Relaxed structures from a DFT study of an adatom of Sb on free-standing monolayer 1T-HfSe2

They can include metastable forms and reference structures, such as a clean host or a free molecule. Learned potentials proposed many of the starting structures, and made any amorphous part.

A slab (Hf36SbSe72, charge +1, net moment 2 μB), relaxed in HSE06:
109
Lattice="22.623 0 0 -11.3115 19.5921 0 0 0 19" pbc="T T F"
Se 1.873 1.075 6.727
Se 5.711 1.133 6.694
Se 9.433 1.106 6.747
Se 20.661 1.133 6.697
Se -0.025 4.362 6.729
Se 3.772 4.363 6.727
Se 7.548 4.369 6.748
Se -1.904 7.623 6.74
Se 1.874 7.626 6.726
Se 5.654 7.624 6.739
Se -3.786 10.882 6.738
Se -0.011 10.889 6.729
Se 3.761 10.89 6.73
Se 7.536 10.884 6.739
Se 11.302 10.871 6.747
Se 15.07 10.87 6.747
Se -5.67 14.143 6.724
Se 9.42 14.144 6.726
Se 13.186 14.079 6.693
Se -1.894 14.155 6.724
Se 1.876 14.157 6.729
Se 5.644 14.156 6.726
Se -7.569 17.432 6.723
Se -3.771 17.431 6.724
Se -0.006 17.43 6.738
Se 3.758 17.43 6.74
Se 7.522 17.432 6.728
Se 11.317 17.433 6.726
Se 13.187 1.104 6.754
Se 16.942 1.106 6.75
Se 11.308 4.363 6.765
Se 15.067 4.363 6.766
Se 18.825 4.367 6.75
Se 9.425 7.62 6.753
Se 13.187 7.618 6.765
Se 16.949 7.619 6.754
Hf 3.88 0.075 8.179
Hf 22.493 0.075 8.184
Hf 13.186 16.194 8.179
Hf 7.582 0.006 8.302
Hf 11.316 0.006 8.308
Hf 15.058 0.007 8.309
Hf 18.792 0.006 8.306
Hf 1.875 3.284 8.26
Hf 5.671 3.316 8.303
Hf 9.43 3.279 8.323
Hf 13.187 3.275 8.329
Hf 16.943 3.279 8.326
Hf 20.702 3.315 8.306
Hf -0.007 6.548 8.284
Hf 3.757 6.548 8.283
Hf 7.538 6.549 8.308
Hf 11.305 6.535 8.328
Hf 15.068 6.535 8.329
Hf 18.835 6.549 8.309
Hf -1.891 9.804 8.29
Hf 1.875 9.807 8.287
Hf 5.641 9.805 8.29
Hf 9.409 9.79 8.308
Hf 13.187 9.786 8.322
Hf 16.964 9.79 8.307
Hf 11.275 13.023 8.303
Hf 15.097 13.023 8.301
Hf -3.769 13.065 8.28
Hf -0.006 13.065 8.285
Hf 3.756 13.065 8.287
Hf 7.519 13.065 8.282
Hf -5.655 16.326 8.256
Hf -1.887 16.324 8.28
Hf 1.875 16.328 8.29
Hf 5.638 16.324 8.283
Hf 9.405 16.326 8.26
Se -9.435 18.509 9.736
Se -0.012 2.167 9.818
Se 3.762 2.166 9.815
Se 1.875 5.438 9.837
Se -0.007 8.713 9.847
Se 3.757 8.713 9.847
Se -1.895 11.983 9.845
Se 1.875 11.979 9.847
Se 5.645 11.983 9.847
Se -3.79 15.25 9.833
Se -0.013 15.242 9.846
Se 3.763 15.242 9.847
Se 7.54 15.249 9.837
Se -7.566 15.252 9.813
Se 11.316 15.252 9.815
Se -5.68 18.519 9.813
Se 9.429 18.519 9.818
Se 7.528 2.181 9.858
Se 11.301 2.176 9.878
Se 15.071 2.176 9.88
Se 18.844 2.182 9.862
Se 13.186 5.448 9.888
Se -1.888 5.455 9.863
Se 5.637 5.455 9.861
Se 9.41 5.452 9.878
Se 16.963 5.452 9.88
Se -3.773 8.719 9.865
Se 7.522 8.719 9.865
Se 11.295 8.717 9.877
Se 15.078 8.717 9.878
Se -5.656 11.983 9.859
Se 9.406 11.983 9.86
Se 13.187 11.982 9.858
Se -1.894 18.499 9.859
Se 1.875 18.5 9.865
Se 5.644 18.499 9.862
Sb -9.427 18.504 12.307

A slab (Hf36SbSe72, charge +1), relaxed in HSE06:
109
Lattice="22.623 0 0 -11.3115 19.5921 0 0 0 19" pbc="T T F"
Se -1.888 7.627 7.047
Se 1.889 7.627 7.047
Se -3.775 10.903 7.049
Se 0.001 10.91 7.043
Se 3.776 10.903 7.049
Se 9.409 1.078 7.143
Se 13.215 1.078 7.143
Se 3.783 4.343 7.118
Se 7.532 4.325 7.126
Se 11.312 4.324 7.118
Se 15.092 4.325 7.126
Se 18.841 4.343 7.118
Se 0 4.352 7.082
Se 5.666 7.608 7.064
Se 9.429 7.586 7.075
Se 13.195 7.586 7.075
Se 16.958 7.608 7.064
Se 11.312 10.847 7.064
Se 7.545 10.87 7.061
Se 15.078 10.87 7.06
Se 9.441 14.094 7.074
Se 13.183 14.094 7.074
Se -5.667 14.181 7.095
Se -1.891 14.176 7.076
Se 1.892 14.176 7.076
Se 5.668 14.181 7.096
Se -3.8 17.435 7.146
Se 0.001 17.428 7.119
Se 3.801 17.435 7.147
Se 5.638 1.102 7.168
Se 16.986 1.102 7.168
Se -7.601 17.465 7.236
Se 7.601 17.465 7.236
Se 1.802 1.035 7.316
Se 20.822 1.034 7.316
Se 11.312 17.537 7.319
Hf 7.543 6.533 8.645
Hf 15.081 6.533 8.644
Hf -3.759 6.553 8.62
Hf 0 6.561 8.613
Hf 3.759 6.553 8.62
Hf -5.642 9.785 8.603
Hf -1.882 9.813 8.596
Hf 1.883 9.813 8.596
Hf 5.643 9.785 8.603
Hf 9.416 9.756 8.625
Hf 13.208 9.756 8.625
Hf -7.51 13.016 8.639
Hf 7.511 13.016 8.64
Hf -3.765 13.065 8.624
Hf 0 13.07 8.622
Hf 3.766 13.065 8.625
Hf 9.466 16.175 8.62
Hf 13.158 16.175 8.62
Hf 11.312 -0.002 8.686
Hf 3.837 0.099 8.723
Hf 18.787 0.099 8.723
Hf -1.885 3.318 8.676
Hf 1.886 3.318 8.677
Hf 5.67 3.313 8.732
Hf 9.43 3.264 8.695
Hf 13.194 3.264 8.695
Hf 16.954 3.313 8.732
Hf 11.312 6.512 8.655
Hf 11.312 12.951 8.663
Hf -5.672 16.318 8.711
Hf -1.89 16.322 8.662
Hf 1.89 16.322 8.662
Hf 5.673 16.318 8.711
Hf -3.747 19.583 8.734
Hf 3.748 19.583 8.734
Hf 0 0.105 9.094
Se 11.312 2.172 10.249
Se -1.886 5.516 10.204
Se 1.887 5.516 10.204
Se 5.643 5.489 10.227
Se 9.422 5.455 10.222
Se 13.202 5.455 10.221
Se 16.981 5.489 10.227
Se -3.761 8.732 10.17
Se 0 8.737 10.161
Se 3.762 8.732 10.17
Se 7.528 8.708 10.188
Se 11.312 8.697 10.189
Se 15.096 8.708 10.187
Se 9.414 11.926 10.196
Se 13.21 11.926 10.196
Se -5.641 11.953 10.186
Se -1.883 11.975 10.173
Se 1.884 11.975 10.174
Se 5.642 11.953 10.186
Se 11.312 15.137 10.237
Se -7.55 15.166 10.222
Se -3.767 15.219 10.223
Se 0 15.228 10.207
Se 3.767 15.219 10.223
Se 7.551 15.166 10.222
Se 3.768 2.222 10.295
Se 7.547 2.188 10.266
Se 15.077 2.188 10.266
Se 18.856 2.222 10.295
Se 0 2.46 10.34
Se -5.659 18.504 10.282
Se -1.876 18.487 10.257
Se 1.877 18.487 10.257
Se 5.66 18.504 10.282
Se -9.321 18.277 10.417
Se 9.322 18.277 10.417
Sb 11.312 18.929 11.957

A slab (Hf36SbSe72, net moment 1 μB), relaxed in HSE06:
109
Lattice="22.623 0 0 -11.3115 19.5921 0 0 0 19" pbc="T T F"
Se -3.765 10.887 6.948
Se 0.008 10.88 6.945
Se -1.881 14.157 6.949
Se 1.897 14.157 6.95
Se 9.428 1.094 6.99
Se 13.211 1.093 6.99
Se 3.811 4.34 7.021
Se 7.541 4.345 7.005
Se 15.098 4.345 7.004
Se 18.828 4.34 7.022
Se 11.32 4.355 6.982
Se -1.872 7.597 6.986
Se 1.887 7.597 6.986
Se 5.67 7.615 6.973
Se 9.436 7.62 6.971
Se 13.203 7.62 6.97
Se 16.97 7.614 6.972
Se 3.781 10.888 6.95
Se 7.555 10.898 6.963
Se 11.319 10.909 6.976
Se 15.084 10.897 6.961
Se -5.657 14.171 6.974
Se 5.674 14.172 6.976
Se 9.442 14.188 7.02
Se 13.198 14.186 7.018
Se -7.555 17.441 7.043
Se -3.777 17.422 6.986
Se 0.008 17.421 6.963
Se 3.794 17.422 6.988
Se 7.571 17.442 7.046
Se 5.642 1.089 7.052
Se 16.998 1.09 7.054
Se 0.007 4.285 7.125
Se 1.774 1.027 7.286
Se 20.863 1.028 7.288
Se 11.319 17.576 7.258
Hf 9.448 3.267 8.547
Hf 13.19 3.267 8.547
Hf 7.558 6.545 8.541
Hf 11.319 6.544 8.535
Hf 15.08 6.545 8.539
Hf -5.658 9.817 8.507
Hf -1.877 9.805 8.506
Hf 1.893 9.805 8.507
Hf 5.674 9.816 8.509
Hf 9.434 9.809 8.521
Hf 13.204 9.808 8.52
Hf -7.537 13.082 8.536
Hf -3.764 13.066 8.509
Hf 0.008 13.066 8.5
Hf 3.78 13.066 8.512
Hf 7.552 13.081 8.538
Hf -1.878 16.325 8.519
Hf 1.894 16.325 8.52
Hf 0.008 19.586 8.528
Hf 2.019 3.297 8.587
Hf 5.713 3.265 8.616
Hf 16.925 3.265 8.616
Hf 20.619 3.298 8.59
Hf 0.008 6.535 8.581
Hf -3.779 6.571 8.557
Hf 3.794 6.57 8.557
Hf 11.319 13.069 8.567
Hf -9.434 16.338 8.619
Hf -5.655 16.325 8.565
Hf 5.672 16.326 8.568
Hf 9.45 16.337 8.622
Hf -7.523 19.586 8.643
Hf -3.758 19.578 8.555
Hf 3.774 19.578 8.556
Hf 7.538 19.587 8.646
Hf 0.007 0.018 9.162
Se 7.584 2.169 10.134
Se 11.32 2.171 10.104
Se 15.055 2.17 10.134
Se -1.918 5.509 10.135
Se 1.933 5.509 10.134
Se 5.684 5.474 10.118
Se 9.442 5.452 10.096
Se 13.198 5.452 10.096
Se 16.955 5.475 10.117
Se -3.768 8.741 10.082
Se 0.007 8.74 10.086
Se 3.783 8.741 10.083
Se 7.55 8.724 10.082
Se 11.32 8.718 10.082
Se 15.09 8.725 10.08
Se -5.635 11.969 10.075
Se -1.874 11.977 10.061
Se 1.888 11.977 10.062
Se 5.651 11.97 10.077
Se 9.425 11.963 10.097
Se 13.215 11.963 10.096
Se -7.494 15.198 10.136
Se -3.743 15.224 10.086
Se 0.008 15.229 10.07
Se 3.758 15.225 10.087
Se 7.51 15.198 10.138
Se -1.861 18.49 10.094
Se 1.876 18.491 10.095
Se 3.819 2.204 10.203
Se 18.819 2.206 10.205
Se 11.32 15.198 10.176
Se -5.589 18.484 10.151
Se 5.603 18.485 10.154
Se 0.008 2.542 10.31
Se -9.201 18.368 10.32
Se 9.217 18.369 10.322
Sb 0.012 0.674 12.055

A slab (Hf36SbSe72, net moment 1 μB), relaxed in HSE06:
109
Lattice="22.623 0 0 -11.3115 19.5921 0 0 0 19" pbc="T T F"
Se 9.409 1.08 7.142
Se 13.211 1.081 7.14
Se 3.783 4.348 7.122
Se 7.535 4.33 7.131
Se 11.311 4.326 7.124
Se 15.088 4.331 7.13
Se 18.841 4.349 7.121
Se 0.001 4.359 7.086
Se -1.889 7.633 7.056
Se 1.89 7.632 7.056
Se 5.666 7.612 7.071
Se 9.428 7.588 7.078
Se 13.195 7.589 7.079
Se 16.957 7.613 7.072
Se 11.312 10.842 7.073
Se -3.776 10.903 7.066
Se 0 10.91 7.06
Se 3.775 10.902 7.063
Se 7.544 10.867 7.071
Se 15.08 10.868 7.074
Se 9.439 14.094 7.069
Se 13.186 14.095 7.071
Se -5.667 14.18 7.102
Se -1.892 14.176 7.085
Se 1.891 14.176 7.082
Se 5.667 14.178 7.096
Se -0.001 17.428 7.126
Se 3.797 17.435 7.148
Se 5.639 1.104 7.163
Se 16.985 1.105 7.159
Se -3.798 17.435 7.153
Se -7.599 17.465 7.24
Se 7.599 17.465 7.235
Se 1.808 1.041 7.305
Se 20.817 1.04 7.304
Se 11.312 17.527 7.312
Hf -3.764 6.555 8.631
Hf 0 6.564 8.621
Hf 3.764 6.556 8.631
Hf -5.646 9.787 8.621
Hf -1.884 9.816 8.613
Hf 1.884 9.816 8.612
Hf 5.647 9.788 8.618
Hf 9.418 9.759 8.635
Hf 13.206 9.759 8.637
Hf -7.516 13.017 8.649
Hf 7.516 13.017 8.643
Hf -3.769 13.068 8.638
Hf 0 13.073 8.634
Hf 3.77 13.068 8.633
Hf 9.466 16.174 8.626
Hf 13.157 16.173 8.629
Hf 11.312 0.003 8.69
Hf 3.839 0.103 8.726
Hf 18.785 0.103 8.723
Hf -1.887 3.321 8.677
Hf 1.887 3.321 8.681
Hf 5.671 3.315 8.73
Hf 9.43 3.27 8.698
Hf 13.193 3.27 8.696
Hf 16.952 3.315 8.727
Hf 7.546 6.536 8.655
Hf 11.312 6.517 8.662
Hf 15.078 6.536 8.655
Hf 11.312 12.953 8.664
Hf -5.676 16.323 8.714
Hf -1.891 16.326 8.669
Hf 1.891 16.326 8.666
Hf 5.676 16.322 8.707
Hf -3.746 19.588 8.735
Hf 3.746 19.588 8.73
Hf 0.002 0.106 9.071
Se -1.886 5.515 10.213
Se 1.886 5.517 10.214
Se 5.643 5.488 10.238
Se 9.423 5.456 10.235
Se 13.2 5.455 10.235
Se 16.98 5.487 10.237
Se -3.761 8.733 10.183
Se 0.001 8.738 10.172
Se 3.762 8.734 10.182
Se 7.528 8.712 10.198
Se 11.311 8.7 10.199
Se 15.094 8.711 10.2
Se 9.415 11.931 10.208
Se 13.207 11.931 10.21
Se -5.644 11.958 10.203
Se -1.883 11.981 10.19
Se 1.885 11.981 10.188
Se 5.644 11.959 10.198
Se 11.311 15.138 10.239
Se -7.55 15.171 10.228
Se -3.769 15.227 10.23
Se 0.001 15.236 10.214
Se 3.77 15.227 10.225
Se 7.549 15.171 10.223
Se 3.769 2.229 10.295
Se 7.546 2.193 10.266
Se 11.312 2.178 10.252
Se 15.078 2.192 10.264
Se 18.854 2.228 10.292
Se -0.001 2.456 10.331
Se -5.659 18.51 10.289
Se -1.877 18.494 10.265
Se 1.879 18.493 10.262
Se 5.659 18.509 10.284
Se -9.324 18.284 10.408
Se 9.32 18.285 10.406
Sb 11.309 18.928 11.944

A slab (Hf36SbSe72, charge -1, net moment 2 μB), relaxed in HSE06:
109
Lattice="22.623 0 0 -11.3115 19.5921 0 0 0 19" pbc="T T F"
Se -1.891 14.153 6.946
Se 5.656 1.122 7.018
Se 9.423 1.096 6.97
Se 13.208 1.088 6.959
Se 17.002 1.077 7.021
Se 15.102 4.343 6.976
Se 18.881 4.33 7.022
Se 7.527 4.354 7.006
Se 11.311 4.355 6.966
Se -1.873 7.603 6.98
Se 1.883 7.605 6.994
Se 5.653 7.614 6.996
Se 9.423 7.621 6.976
Se 13.196 7.619 6.966
Se 16.974 7.61 6.959
Se -3.769 10.884 6.953
Se 0.002 10.88 6.956
Se 3.773 10.883 6.973
Se 7.544 10.889 6.995
Se 11.305 10.897 7.006
Se 15.074 10.883 6.97
Se 13.169 14.135 7.019
Se -5.673 14.168 6.987
Se 1.89 14.15 6.956
Se 5.666 14.159 6.993
Se -3.794 17.422 6.987
Se 0.001 17.415 6.953
Se 3.791 17.413 6.979
Se 0.01 4.324 7.055
Se 3.756 4.337 7.058
Se 9.434 14.171 7.057
Se -7.602 17.449 7.129
Se 7.572 17.422 7.053
Se 1.777 1.021 7.293
Se 20.873 1.011 7.26
Se 11.316 17.544 7.293
Hf 11.324 0.004 8.508
Hf 9.437 3.272 8.537
Hf 13.198 3.267 8.518
Hf -3.764 6.523 8.539
Hf 11.315 6.529 8.531
Hf 15.082 6.529 8.518
Hf -1.89 9.797 8.515
Hf 1.881 9.798 8.528
Hf 5.653 9.798 8.54
Hf 13.197 9.784 8.537
Hf 16.97 9.783 8.509
Hf -3.774 13.063 8.51
Hf -0.004 13.063 8.505
Hf 3.767 13.064 8.527
Hf -1.889 16.328 8.509
Hf 1.882 16.33 8.514
Hf 3.78 19.59 8.538
Hf 7.577 0 8.558
Hf 18.865 0.009 8.627
Hf 3.864 0.093 8.602
Hf 20.737 3.25 8.63
Hf 5.681 3.307 8.618
Hf 16.966 3.266 8.567
Hf -0.007 6.527 8.573
Hf 3.766 6.541 8.567
Hf 7.551 6.542 8.553
Hf 9.421 9.783 8.553
Hf -7.524 13.03 8.558
Hf 11.288 13.019 8.617
Hf 7.53 13.061 8.566
Hf 13.162 16.2 8.608
Hf -5.663 16.331 8.581
Hf 5.655 16.334 8.572
Hf 1.889 3.279 8.657
Hf 9.416 16.318 8.655
Hf -11.297 19.584 9.158
Se 7.575 2.183 10.122
Se 11.32 2.173 10.08
Se 15.063 2.178 10.097
Se 9.435 5.446 10.1
Se 13.199 5.441 10.086
Se -1.907 5.501 10.144
Se 5.664 5.477 10.145
Se 16.957 5.458 10.097
Se -3.774 8.724 10.079
Se -0.009 8.735 10.092
Se 3.762 8.733 10.105
Se 7.531 8.713 10.11
Se 11.313 8.698 10.101
Se 15.09 8.702 10.081
Se 9.4 11.949 10.145
Se 13.209 11.941 10.122
Se -5.635 11.955 10.09
Se -1.887 11.978 10.067
Se 1.87 11.982 10.08
Se 5.63 11.968 10.104
Se -7.506 15.17 10.146
Se -3.749 15.226 10.089
Se -0.005 15.237 10.067
Se 3.742 15.232 10.091
Se -5.58 18.508 10.144
Se -1.859 18.495 10.089
Se 1.869 18.498 10.078
Se 5.594 18.494 10.142
Se 3.814 2.206 10.212
Se 18.81 2.201 10.179
Se 1.892 5.507 10.161
Se 7.488 15.2 10.16
Se 11.306 15.187 10.213
Se -0.013 2.433 10.326
Se -9.112 18.325 10.318
Se 9.197 18.388 10.324
Sb -10.735 19.26 12.054

A slab (Hf36SbSe72, charge -1), relaxed in HSE06:
109
Lattice="22.623 0 0 -11.3115 19.5921 0 0 0 19" pbc="T T F"
Se 13.176 7.614 7.141
Se 11.288 4.327 7.202
Se 15.087 4.318 7.193
Se 9.385 7.622 7.2
Se 16.977 7.616 7.158
Se -3.742 10.908 7.2
Se 11.277 10.918 7.191
Se 15.078 10.905 7.157
Se 17.017 1.043 7.332
Se 9.364 1.054 7.315
Se 13.19 1.051 7.255
Se 7.513 4.345 7.287
Se 18.864 4.329 7.264
Se -1.826 7.59 7.275
Se 5.587 7.592 7.313
Se 0.022 10.884 7.275
Se 3.746 10.885 7.296
Se 7.498 10.909 7.252
Se -5.657 14.227 7.274
Se -1.881 14.18 7.275
Se 1.885 14.158 7.288
Se 5.644 14.18 7.312
Se 9.405 14.227 7.329
Se 13.176 14.185 7.263
Se -0.018 17.406 7.297
Se 3.784 17.402 7.314
Se 1.88 7.574 7.381
Se -3.818 17.445 7.381
Se 7.571 17.441 7.415
Se 5.497 1.019 7.562
Se 20.859 1.017 7.591
Se 0.121 4.256 7.553
Se 3.624 4.262 7.563
Se -7.571 17.579 7.551
Se 11.305 17.568 7.59
Se 1.84 1.07 7.805
Hf 11.302 6.533 8.719
Hf 15.074 6.534 8.697
Hf 13.189 9.799 8.696
Hf 16.96 9.799 8.701
Hf 11.294 0.001 8.835
Hf 15.079 -0.001 8.845
Hf 9.414 3.265 8.817
Hf 13.178 3.265 8.754
Hf 16.94 3.264 8.816
Hf -3.778 6.542 8.77
Hf 7.528 6.532 8.816
Hf -1.893 9.794 8.793
Hf 5.641 9.792 8.833
Hf 9.409 9.791 8.751
Hf 11.29 13.05 8.813
Hf -7.541 13.06 8.768
Hf -3.782 13.067 8.793
Hf -0.01 13.063 8.832
Hf 7.532 13.071 8.843
Hf 5.657 3.274 8.902
Hf 20.68 3.28 8.887
Hf 1.875 9.782 8.876
Hf 3.761 13.062 8.856
Hf -1.909 16.336 8.877
Hf 1.875 16.33 8.857
Hf 5.66 16.337 8.913
Hf 13.174 16.281 8.887
Hf 7.507 0.016 8.973
Hf 18.866 0.013 9.006
Hf -0.014 6.505 8.952
Hf 3.761 6.504 8.972
Hf -5.691 16.339 8.952
Hf 9.438 16.344 9.003
Hf 3.678 0.044 9.415
Hf 1.871 3.173 9.419
Hf 0.03 0.025 9.465
Se 9.46 5.47 10.336
Se 13.193 5.466 10.277
Se 16.918 5.483 10.309
Se -3.818 8.738 10.308
Se 11.323 8.705 10.275
Se 15.067 8.707 10.252
Se -5.66 11.928 10.308
Se 13.2 11.921 10.307
Se 11.335 2.199 10.358
Se 15.042 2.205 10.36
Se -2.005 5.558 10.435
Se 7.565 8.729 10.356
Se -0.041 8.759 10.425
Se 3.778 8.758 10.446
Se 9.424 11.936 10.358
Se -1.908 11.967 10.36
Se 1.867 11.986 10.407
Se 5.65 11.967 10.398
Se -7.507 15.088 10.434
Se -3.753 15.188 10.425
Se -0.004 15.226 10.408
Se 3.742 15.228 10.427
Se -1.844 18.496 10.447
Se 1.871 18.512 10.401
Se 7.628 2.214 10.461
Se 18.746 2.238 10.475
Se 5.725 5.51 10.46
Se 11.304 15.126 10.473
Se 7.499 15.188 10.474
Se 5.585 18.502 10.476
Se 1.877 5.574 10.638
Se -5.551 18.44 10.637
Se 9.278 18.425 10.693
Se 4.087 2.366 10.783
Se -0.338 2.625 10.82
Se -9.212 18 10.819
Sb 1.266 0.738 11.859

A slab (Hf36SbSe72, charge +2, net moment 1 μB), relaxed in rev-vdW-DF2:
109
Lattice="22.4991 0 0 -11.2495 19.4848 0 0 0 19" pbc="T T F"
Se 1.904 1.088 7.039
Se 20.594 1.088 7.04
Se 0 4.335 7.042
Se 0 10.833 7.05
Se 9.384 13.972 7.041
Se 13.115 13.972 7.042
Se 5.688 1.132 7.078
Se 9.381 1.1 7.128
Se 13.119 1.1 7.129
Se 16.811 1.133 7.078
Se 3.788 4.34 7.076
Se 7.521 4.334 7.133
Se 14.978 4.334 7.134
Se 18.711 4.34 7.078
Se -1.886 7.582 7.054
Se 1.886 7.582 7.053
Se 5.648 7.568 7.096
Se 9.384 7.553 7.132
Se 13.115 7.553 7.132
Se 16.851 7.568 7.097
Se -3.761 10.825 7.066
Se 3.761 10.825 7.065
Se 7.511 10.795 7.094
Se 11.25 10.768 7.104
Se 14.989 10.795 7.095
Se -5.636 14.078 7.072
Se -1.879 14.083 7.058
Se 1.879 14.083 7.058
Se 5.636 14.078 7.072
Se -3.757 17.343 7.095
Se 0 17.342 7.094
Se 3.757 17.343 7.096
Se 11.25 17.304 7.057
Se -7.55 17.362 7.141
Se 7.549 17.362 7.14
Se 11.25 4.329 7.154
Hf -0.001 0.06 8.483
Hf 9.392 16.066 8.541
Hf 13.105 16.066 8.542
Hf 3.887 0.115 8.583
Hf 18.61 0.115 8.584
Hf -1.901 3.304 8.609
Hf 1.901 3.304 8.607
Hf -3.747 6.524 8.646
Hf 0 6.52 8.613
Hf 3.747 6.524 8.645
Hf -1.869 9.757 8.627
Hf 1.869 9.756 8.626
Hf -3.739 12.993 8.632
Hf 0 12.992 8.633
Hf 3.738 12.992 8.631
Hf -1.873 16.226 8.642
Hf 1.873 16.227 8.642
Hf 11.249 0 8.695
Hf 5.664 3.313 8.716
Hf 9.386 3.254 8.739
Hf 13.112 3.254 8.739
Hf 16.834 3.314 8.716
Hf 7.51 6.507 8.712
Hf 11.249 6.481 8.74
Hf 14.988 6.508 8.713
Hf -5.609 9.734 8.657
Hf 5.609 9.733 8.656
Hf 9.366 9.704 8.704
Hf 13.134 9.705 8.704
Hf -7.46 12.939 8.66
Hf 7.459 12.938 8.66
Hf 11.249 12.875 8.686
Hf -5.622 16.23 8.654
Hf 5.621 16.23 8.654
Hf -3.695 19.479 8.711
Hf 3.693 19.48 8.712
Se 0 2.154 10.156
Se 3.728 2.172 10.221
Se 18.771 2.172 10.222
Se -1.86 5.412 10.207
Se 1.861 5.411 10.206
Se -3.731 8.667 10.228
Se 0 8.662 10.202
Se 3.731 8.666 10.227
Se -5.607 11.909 10.234
Se -1.873 11.912 10.209
Se 1.873 11.912 10.209
Se 5.607 11.908 10.234
Se -7.529 15.143 10.201
Se 0 15.15 10.218
Se 7.529 15.143 10.2
Se 11.249 15.126 10.194
Se -3.758 15.154 10.223
Se 3.758 15.154 10.223
Se -9.361 18.338 10.202
Se 9.362 18.338 10.202
Se -5.652 18.419 10.224
Se 5.652 18.419 10.224
Se 11.249 2.147 10.3
Se 7.491 2.164 10.283
Se 15.008 2.164 10.284
Se 5.598 5.435 10.273
Se 9.365 5.417 10.306
Se 13.134 5.417 10.306
Se 16.901 5.435 10.274
Se 7.477 8.667 10.273
Se 11.25 8.662 10.289
Se 15.022 8.667 10.274
Se 9.361 11.897 10.254
Se 13.138 11.898 10.254
Se -1.872 18.378 10.268
Se 1.872 18.378 10.268
Sb 11.247 18.774 11.961

A slab (Hf36SbSe72, charge +1), relaxed in rev-vdW-DF2:
109
Lattice="22.4991 0 0 -11.2495 19.4848 0 0 0 19" pbc="T T F"
Se 0.001 10.849 7.044
Se 0 4.33 7.073
Se 3.768 4.325 7.121
Se 7.497 4.307 7.145
Se 11.25 4.307 7.145
Se 15.003 4.307 7.146
Se 18.731 4.324 7.122
Se 9.381 7.545 7.101
Se 13.119 7.545 7.101
Se -1.878 7.584 7.052
Se 1.878 7.584 7.052
Se 5.641 7.568 7.08
Se 16.858 7.567 7.079
Se -3.758 10.84 7.052
Se 3.759 10.841 7.055
Se 7.507 10.808 7.076
Se 11.249 10.786 7.083
Se 14.992 10.808 7.074
Se 9.389 14.01 7.074
Se 13.109 14.01 7.072
Se -5.638 14.102 7.091
Se -1.881 14.1 7.072
Se 1.883 14.1 7.074
Se 5.638 14.103 7.095
Se -3.776 17.346 7.141
Se 0.001 17.342 7.12
Se 3.777 17.346 7.145
Se 5.618 1.11 7.162
Se 9.361 1.082 7.154
Se 13.139 1.082 7.156
Se 16.881 1.11 7.165
Se -7.555 17.371 7.219
Se 7.555 17.371 7.222
Se 1.795 1.04 7.28
Se 20.703 1.039 7.282
Se 11.249 17.44 7.288
Hf -3.735 6.515 8.643
Hf 0 6.517 8.635
Hf 3.736 6.515 8.643
Hf -5.609 9.731 8.631
Hf 5.609 9.731 8.633
Hf -1.871 9.757 8.616
Hf 1.871 9.757 8.617
Hf -3.744 12.994 8.638
Hf 0 12.997 8.637
Hf 3.744 12.994 8.641
Hf 9.413 16.084 8.618
Hf 13.086 16.084 8.616
Hf 11.25 0.002 8.713
Hf 3.82 0.104 8.716
Hf 18.68 0.103 8.719
Hf 9.378 3.249 8.736
Hf 13.121 3.249 8.737
Hf -1.878 3.296 8.684
Hf 1.878 3.296 8.683
Hf 7.5 6.499 8.685
Hf 11.25 6.478 8.706
Hf 14.999 6.499 8.684
Hf 9.362 9.702 8.665
Hf 13.137 9.702 8.663
Hf -7.465 12.946 8.659
Hf 7.465 12.945 8.663
Hf 11.25 12.879 8.694
Hf -5.639 16.23 8.72
Hf -1.879 16.234 8.673
Hf 1.879 16.233 8.675
Hf 5.64 16.23 8.725
Hf 5.639 3.296 8.762
Hf 16.86 3.296 8.764
Hf -3.723 19.477 8.754
Hf 3.723 19.476 8.757
Hf 0 0.1 9.049
Se -1.874 5.481 10.242
Se 1.874 5.48 10.241
Se -3.736 8.687 10.212
Se 0 8.688 10.197
Se 3.736 8.686 10.213
Se 7.483 8.667 10.243
Se 11.25 8.658 10.249
Se 15.017 8.667 10.242
Se -5.607 11.896 10.225
Se -1.872 11.913 10.206
Se 1.871 11.913 10.208
Se 5.607 11.895 10.228
Se 9.361 11.872 10.244
Se 13.14 11.872 10.242
Se -7.51 15.093 10.249
Se -0.001 15.147 10.237
Se 3.739 2.203 10.324
Se 7.501 2.173 10.312
Se 11.249 2.157 10.304
Se 14.998 2.174 10.314
Se 18.761 2.203 10.326
Se 9.367 5.427 10.283
Se 13.133 5.427 10.283
Se 5.605 5.459 10.275
Se 16.894 5.46 10.276
Se -3.747 15.139 10.251
Se 3.747 15.139 10.255
Se 7.511 15.094 10.252
Se 11.25 15.074 10.264
Se -5.632 18.404 10.305
Se -1.868 18.382 10.295
Se 1.868 18.382 10.297
Se 5.632 18.405 10.308
Se 0 2.44 10.361
Se -9.245 18.194 10.416
Se 9.246 18.194 10.418
Sb 11.251 18.892 11.956
